Relaxed structures: Imm2 Cu2GeTe3(010) on F-43m ZnTe(110)

1 cell of Cu2GeTe3(010) on 1 of ZnTe(110), with [100] along [1-10]; the film is strained by +3.4% and +0.5% in the plane and −1.6% along its normal. The learned potential PET-MAD placed the film on the substrate, for up to three pairs of terminations. DFT then relaxed up to 6 Å on each side of the interface, with the rest of the substrate held and the rest of the film rigid, and the same atoms of each slab alone.

The interface (4 Cu, 2 Ge, 15 Te and 9 Zn atoms), relaxed in r2SCAN+rVV10:
30
Lattice="4.303 0 0 0 6.0853 0 0 0 43.2" pbc="T T F"
Te 2.148 4.4 6.632
Zn 4.298 5.62 7.36
Zn 2.15 3.059 8.893
Te 4.3 1.528 8.998
Te 2.152 4.547 11.101
Zn 0.001 6.075 11.145
Te 0 1.521 13.267
Zn 2.151 3.043 13.267
Zn 0 0 15.419
Te 2.151 4.564 15.419
Te 0 1.521 17.57
Zn 2.151 3.043 17.57
Te 2.161 4.566 19.714
Zn 0.009 6.083 19.718
Te 0.018 1.522 21.868
Zn 2.169 3.047 21.863
Te 2.176 4.521 24.031
Zn 0.025 6.016 23.969
Te 0.03 1.635 26.054
Cu 2.182 3.02 26.103
Ge 0.031 0.116 28.184
Te 2.182 4.498 28.196
Te 0.032 1.592 30.337
Cu 2.184 2.986 30.272
Te 2.183 4.655 32.221
Cu 0.032 6.048 32.339
Te 0.031 1.548 34.37
Ge 2.183 3.198 34.389
Cu 0.031 5.627 35.866
Te 2.182 4.533 36.582

The strained slab of Imm2 Cu2GeTe3(010) alone (4 Cu, 2 Ge and 6 Te atoms), relaxed in r2SCAN+rVV10:
12
Lattice="4.303 0 0 0 6.0853 0 0 0 24" pbc="T T F"
Te 0.032 1.487 6.718
Cu 2.183 2.573 7.392
Ge 0.032 0.146 8.913
Te 2.184 4.544 8.91
Cu 2.186 2.997 10.967
Te 0.034 1.607 11.082
Te 2.186 4.646 12.936
Cu 0.036 6.039 13.054
Te 0.034 1.538 15.086
Ge 2.187 3.189 15.104
Cu 0.034 5.618 16.581
Te 2.185 4.524 17.297
